Relaxed structures: P6/mmm TaB2(10-11) on Pm-3m YZn(110)

4 cells of TaB2(10-11) on 3 of YZn(110), with [1-210] along [1-11]; the film is strained by +2.3% and −0.2% in the plane and +0.0% along its normal. The learned potential PET-MAD placed the film on the substrate, for up to three pairs of terminations. DFT then relaxed up to 6 Å on each side of the interface, with the rest of the substrate held and the rest of the film rigid, and the same atoms of each slab alone.

The interface (48 B, 24 Ta, 15 Y and 15 Zn atoms), relaxed in r2SCAN+rVV10:
102
Lattice="3.5529 5.0246 0 -7.1059 5.0246 0 0 0 38.4" pbc="T T F"
Zn -1.779 2.506 7.722
Y -3.556 5.019 7.668
Y -0.003 5.019 7.668
Y 3.55 5.019 7.668
Zn -5.332 7.53 7.722
Zn -1.779 7.53 7.722
Zn -5.326 5.024 10.113
Zn -1.773 5.024 10.113
Zn 1.78 5.024 10.113
Y -3.549 2.509 10.163
Y 0.004 2.509 10.163
Y -3.549 7.534 10.163
Y 0 0 12.654
Zn -1.776 2.512 12.654
Zn 1.777 2.512 12.654
Y -3.553 5.025 12.654
Y 0 5.025 12.654
Zn -1.776 7.537 12.654
Zn 1.838 5.062 15.018
Y -3.519 2.55 15.147
Y 0.041 2.537 15.132
Zn -5.348 5.042 15.121
Zn -1.835 5.023 15.072
Y -3.516 7.552 15.284
Y 0.042 5.198 17.377
Y -0.18 0.182 17.704
Y -3.72 4.807 17.707
Zn 1.723 2.471 17.835
Zn -1.574 2.802 17.764
Zn -2.059 7.396 17.983
B -0.482 2.265 19.677
B 1.267 4.808 19.725
B -5.001 3.601 19.75
B -3.193 6.096 19.839
Ta -2.957 2.137 20.108
Ta -1.207 4.64 20.166
Ta -5.606 5.927 20.238
Ta -3.86 8.384 20.212
B -0.909 0.688 20.325
B 0.841 3.216 20.315
B -3.617 4.487 20.35
B -1.82 7.006 20.379
B -0.004 0.04 21.832
B -2.662 3.796 21.8
B -0.872 6.319 21.814
B 1.765 2.562 21.85
Ta 1.141 4.888 22.148
Ta -0.636 2.367 22.163
Ta -5.074 3.627 22.174
Ta -3.284 6.132 22.199
B -3.07 2.209 22.483
B -1.297 4.725 22.492
B -5.747 5.991 22.531
B -3.966 8.494 22.521
B -2.113 1.535 23.88
B -0.34 4.052 23.881
B -4.78 5.304 23.898
B -3.006 7.823 23.896
Ta 1.655 2.636 24.248
Ta -2.77 3.879 24.237
Ta -0.114 0.119 24.254
Ta -1 6.404 24.255
B -0.761 2.464 24.583
B -5.202 3.72 24.583
B 1.015 4.976 24.583
B -3.426 6.232 24.583
B 0.171 1.804 25.967
B -4.27 3.061 25.967
B 1.948 4.317 25.967
B -2.493 5.573 25.967
Ta -2.267 1.644 26.312
Ta -0.49 4.156 26.312
Ta -4.932 5.412 26.312
Ta -3.155 7.924 26.312
B -0.256 0.222 26.657
B 1.521 2.734 26.657
B -2.92 3.99 26.657
B -1.144 6.503 26.657
B -1.967 3.317 28.041
B -6.409 4.573 28.041
B -0.191 5.829 28.041
B -4.632 7.085 28.041
Ta 0.04 1.897 28.367
Ta -4.401 3.153 28.367
Ta 1.816 4.409 28.367
Ta -2.625 5.665 28.367
B -2.366 1.715 28.722
B -0.59 4.227 28.722
B -5.031 5.483 28.722
B -3.254 7.996 28.722
B -1.442 1.063 30.406
Ta -2.091 3.405 30.355
B 0.334 3.575 30.406
Ta -6.532 4.661 30.355
B -4.107 4.832 30.406
Ta -0.314 5.917 30.355
Ta -4.756 7.174 30.355
B -2.33 7.344 30.406
B -0.017 1.939 30.752
B -4.459 3.195 30.752
B 1.759 4.452 30.752
B -2.682 5.708 30.752

The strained slab of P6/mmm TaB2(10-11) alone (48 B and 24 Ta atoms), relaxed in r2SCAN+rVV10:
72
Lattice="3.5529 5.0246 0 -7.1059 5.0246 0 0 0 24" pbc="T T F"
B -0.614 2.372 6.515
B -5.055 3.628 6.515
B 1.162 4.884 6.515
B -3.279 6.141 6.515
B -0.975 0.743 6.837
B 0.802 3.255 6.838
B -3.639 4.511 6.837
B -1.863 7.023 6.835
Ta -3.004 2.178 6.929
Ta -1.228 4.69 6.929
Ta -5.669 5.946 6.929
Ta -3.892 8.459 6.929
B -0.057 0.094 8.554
B 1.719 2.606 8.554
B -2.722 3.862 8.554
B -0.946 6.375 8.554
Ta -0.686 2.423 8.917
Ta -5.127 3.679 8.917
Ta 1.09 4.935 8.917
Ta -3.351 6.191 8.917
B -3.113 2.255 9.227
B -1.336 4.767 9.227
B -5.778 6.023 9.227
B -4.001 8.535 9.227
B -2.149 1.573 10.613
B -0.373 4.085 10.613
B -4.814 5.342 10.613
B -3.037 7.854 10.613
Ta -0.131 0.146 10.973
Ta 1.646 2.658 10.973
Ta -2.796 3.914 10.973
Ta -1.019 6.427 10.973
B -0.791 2.497 11.309
B -5.232 3.753 11.309
B 0.986 5.009 11.309
B -3.455 6.265 11.309
B 0.142 1.837 12.693
B -4.299 3.094 12.693
B 1.919 4.35 12.693
B -2.523 5.606 12.693
Ta -2.296 1.677 13.038
Ta -0.52 4.189 13.038
Ta -4.961 5.445 13.038
Ta -3.184 7.957 13.038
B -0.285 0.255 13.383
B 1.492 2.767 13.383
B -2.95 4.023 13.383
B -1.173 6.536 13.383
B -1.997 3.35 14.767
B -6.438 4.606 14.767
B -0.22 5.862 14.767
B -4.661 7.118 14.767
Ta 0.011 1.93 15.093
Ta -4.431 3.186 15.093
Ta 1.787 4.442 15.093
Ta -2.654 5.699 15.093
B -2.395 1.748 15.448
B -0.619 4.26 15.448
B -5.06 5.516 15.448
B -3.284 8.029 15.448
B -1.472 1.096 17.132
Ta -2.12 3.438 17.081
B 0.305 3.608 17.132
Ta -6.561 4.694 17.081
B -4.136 4.865 17.132
Ta -0.344 5.95 17.081
Ta -4.785 7.207 17.081
B -2.36 7.377 17.132
B -0.047 1.972 17.479
B -4.488 3.228 17.479
B 1.73 4.484 17.479
B -2.711 5.741 17.479
